Relaxed crystal structures

NaF (Pm-3m), relaxed in r2SCAN+rVV10:
{"group": "Pm-3m", "cell": {"a": 2.778}, "sites": [["Na", "1a", 0, 0, 0], ["F", "1b", 0.5, 0.5, 0.5]]}

CaO (Pm-3m), relaxed in r2SCAN+rVV10:
{"group": "Pm-3m", "cell": {"a": 2.892}, "sites": [["Ca", "1a", 0, 0, 0], ["O", "1b", 0.5, 0.5, 0.5]]}
